Relaxed structures: P63/mmc Ti2AlC(0001) on F-43m AlAs(110)

11 cells of Ti2AlC(0001) on 4 of AlAs(110), with [5-4-10] along [1-10]; the film is strained by +4.5% and −2.0% in the plane and −0.5% along its normal. The learned potential PET-MAD placed the film on the substrate, for up to three pairs of terminations. DFT then relaxed up to 6 Å on each side of the interface, with the rest of the substrate held and the rest of the film rigid, and the same atoms of each slab alone.

The interface (58 Al, 36 As, 22 C and 44 Ti atoms), relaxed in r2SCAN+rVV10:
160
Lattice="8.0146 0 0 0 11.3344 0 0 0 43.2" pbc="T T F"
As 2 4.08 6.751
As 6.007 4.08 6.751
As 2 9.747 6.751
As 6.007 9.747 6.751
Al 4.004 5.238 7.43
Al 8.011 5.238 7.43
Al 4.004 10.906 7.43
Al 8.011 10.906 7.43
Al 2.004 2.849 8.873
Al 6.012 2.849 8.873
Al 2.004 8.516 8.873
Al 6.012 8.516 8.873
As -0.001 1.425 8.986
As 4.007 1.425 8.986
As -0.001 7.093 8.986
As 4.007 7.093 8.986
As 2.005 4.222 10.95
As 6.012 4.222 10.95
As 2.005 9.889 10.95
As 6.012 9.889 10.95
Al 0.002 5.653 10.989
Al 4.009 5.653 10.989
Al 0.002 11.32 10.989
Al 4.009 11.32 10.989
As 0 1.417 12.972
As 4.007 1.417 12.972
Al 2.004 2.834 12.972
Al 6.011 2.834 12.972
As 0 7.084 12.972
As 4.007 7.084 12.972
Al 2.004 8.501 12.972
Al 6.011 8.501 12.972
Al 0 0 14.976
Al 4.007 0 14.976
As 2.004 4.25 14.976
As 6.011 4.25 14.976
Al 0 5.667 14.976
Al 4.007 5.667 14.976
As 2.004 9.918 14.976
As 6.011 9.918 14.976
As 0 1.417 16.979
As 4.007 1.417 16.979
Al 2.004 2.834 16.979
Al 6.011 2.834 16.979
As 0 7.084 16.979
As 4.007 7.084 16.979
Al 2.004 8.501 16.979
Al 6.011 8.501 16.979
Al 0.013 5.583 18.924
Al 3.944 5.637 18.948
Al 0.025 0.018 18.97
Al 4.014 0.044 19.005
As 1.999 4.155 19.047
As 5.963 4.25 19.004
As 2.027 9.95 18.987
As 6.025 9.964 18.981
As 0.036 7.082 20.818
As 7.994 1.463 20.938
As 3.949 7.133 20.86
Al 6.005 8.418 20.866
Al 6.022 2.875 21.044
Al 1.934 8.608 21.036
As 4.036 1.353 21.1
Al 2.053 2.829 21.176
Al 7.436 0.372 23.046
Al 0.365 6.088 22.984
Al 4.369 6.108 23.019
As 2.442 4.418 23.106
As 1.451 9.914 23.122
Al 4.073 11.143 23.057
As 6.374 4.067 23.193
As 5.803 9.097 23.198
Ti 0.057 8.475 25.11
Ti 6.579 2.285 25.222
Ti 1.491 3.289 25.233
Ti 4.402 4.376 25.21
Ti 2.239 6.385 25.171
Ti 3.002 9.545 25.19
Ti 5.853 10.621 25.215
Ti 0.828 0.243 25.259
Ti 3.696 1.288 25.307
Ti 7.253 5.4 25.267
Ti 5.125 7.493 25.26
C 1.001 5.04 26.305
C 6.84 7.134 26.326
C 1.751 8.142 26.257
C 7.6 10.204 26.293
C 5.387 0.955 26.396
C 0.269 1.95 26.352
C 3.184 3.016 26.36
C 6.092 4.014 26.391
C 3.915 6.07 26.367
C 4.682 9.194 26.365
C 2.508 11.224 26.372
Ti 7.105 0.582 27.499
Ti 1.984 1.62 27.51
Ti 4.899 2.672 27.51
Ti 7.81 3.674 27.487
Ti 2.699 4.723 27.488
Ti 5.616 5.746 27.505
Ti 0.546 6.786 27.453
Ti 3.436 7.803 27.472
Ti 6.397 8.857 27.466
Ti 1.275 9.832 27.461
Ti 4.191 10.887 27.521
Al 0.832 0.26 29.745
Al 3.747 1.29 29.745
Al 6.661 2.321 29.745
Al 1.561 3.351 29.745
Al 4.475 4.382 29.745
Al 7.39 5.412 29.745
Al 2.29 6.442 29.745
Al 5.204 7.473 29.745
Al 0.104 8.503 29.745
Al 3.018 9.534 29.745
Al 5.933 10.564 29.745
Ti 7.13 0.6 31.986
Ti 2.03 1.63 31.986
Ti 4.944 2.661 31.986
Ti 7.858 3.691 31.986
Ti 2.758 4.722 31.986
Ti 5.673 5.752 31.986
Ti 0.572 6.782 31.986
Ti 3.487 7.813 31.986
Ti 6.401 8.843 31.986
Ti 1.301 9.873 31.986
Ti 4.215 10.904 31.986
C 5.425 0.945 33.124
C 0.325 1.975 33.124
C 3.239 3.006 33.124
C 6.153 4.036 33.124
C 1.053 5.066 33.124
C 3.967 6.097 33.124
C 6.882 7.127 33.124
C 1.782 8.158 33.124
C 4.696 9.188 33.124
C 7.611 10.218 33.124
C 2.51 11.249 33.124
Ti 0.805 0.258 34.273
Ti 3.719 1.288 34.273
Ti 6.633 2.318 34.273
Ti 1.533 3.349 34.273
Ti 4.448 4.379 34.273
Ti 7.362 5.41 34.273
Ti 2.262 6.44 34.273
Ti 5.176 7.47 34.273
Ti 0.076 8.501 34.273
Ti 2.99 9.531 34.273
Ti 5.905 10.562 34.273
Al 7.093 0.59 36.496
Al 1.993 1.62 36.496
Al 4.907 2.651 36.496
Al 7.821 3.681 36.496
Al 2.721 4.711 36.496
Al 5.636 5.742 36.496
Al 0.535 6.772 36.496
Al 3.45 7.803 36.496
Al 6.364 8.833 36.496
Al 1.264 9.863 36.496
Al 4.178 10.894 36.496

The strained slab of P63/mmc Ti2AlC(0001) alone (22 Al, 22 C and 44 Ti atoms), relaxed in r2SCAN+rVV10:
88
Lattice="8.0146 0 0 0 11.3344 0 0 0 25.6" pbc="T T F"
Ti 0.706 0.32 7.167
Ti 3.62 1.351 7.168
Ti 6.535 2.381 7.167
Ti 1.434 3.412 7.167
Ti 4.349 4.442 7.167
Ti 7.263 5.473 7.167
Ti 2.163 6.503 7.168
Ti 5.077 7.533 7.167
Ti 7.992 8.564 7.168
Ti 2.892 9.595 7.167
Ti 5.806 10.625 7.167
C 5.333 1.008 8.263
C 0.233 2.039 8.263
C 3.147 3.069 8.263
C 6.062 4.099 8.263
C 0.961 5.13 8.263
C 3.876 6.16 8.263
C 6.79 7.191 8.263
C 1.69 8.221 8.263
C 4.604 9.251 8.263
C 7.519 10.282 8.263
C 2.418 11.312 8.263
Ti 7.038 0.663 9.433
Ti 1.938 1.694 9.433
Ti 4.852 2.724 9.433
Ti 7.766 3.754 9.433
Ti 2.666 4.785 9.433
Ti 5.581 5.815 9.433
Ti 0.48 6.846 9.433
Ti 3.395 7.876 9.433
Ti 6.309 8.906 9.433
Ti 1.209 9.937 9.433
Ti 4.123 10.967 9.433
Al 0.769 0.329 11.682
Al 3.684 1.359 11.682
Al 6.598 2.39 11.682
Al 1.498 3.42 11.682
Al 4.412 4.45 11.682
Al 7.327 5.481 11.682
Al 2.226 6.511 11.682
Al 5.141 7.542 11.682
Al 0.041 8.572 11.682
Al 2.955 9.602 11.682
Al 5.869 10.633 11.682
Ti 7.066 0.669 13.923
Ti 1.966 1.699 13.923
Ti 4.881 2.73 13.923
Ti 7.795 3.76 13.923
Ti 2.695 4.79 13.923
Ti 5.609 5.821 13.923
Ti 0.509 6.851 13.923
Ti 3.424 7.882 13.923
Ti 6.338 8.912 13.923
Ti 1.238 9.942 13.923
Ti 4.152 10.973 13.923
C 5.361 1.014 15.061
C 0.261 2.044 15.061
C 3.176 3.074 15.061
C 6.09 4.105 15.061
C 0.99 5.135 15.061
C 3.904 6.165 15.061
C 6.819 7.196 15.061
C 1.718 8.226 15.061
C 4.633 9.257 15.061
C 7.547 10.287 15.061
C 2.447 11.318 15.061
Ti 0.741 0.326 16.21
Ti 3.656 1.357 16.21
Ti 6.57 2.387 16.21
Ti 1.47 3.418 16.21
Ti 4.384 4.448 16.21
Ti 7.299 5.478 16.21
Ti 2.199 6.509 16.21
Ti 5.113 7.539 16.21
Ti 0.013 8.57 16.21
Ti 2.927 9.6 16.21
Ti 5.842 10.63 16.21
Al 7.029 0.659 18.433
Al 1.929 1.689 18.433
Al 4.844 2.72 18.433
Al 7.758 3.75 18.433
Al 2.658 4.78 18.433
Al 5.572 5.811 18.433
Al 0.472 6.841 18.433
Al 3.386 7.871 18.433
Al 6.301 8.902 18.433
Al 1.201 9.932 18.433
Al 4.115 10.963 18.433
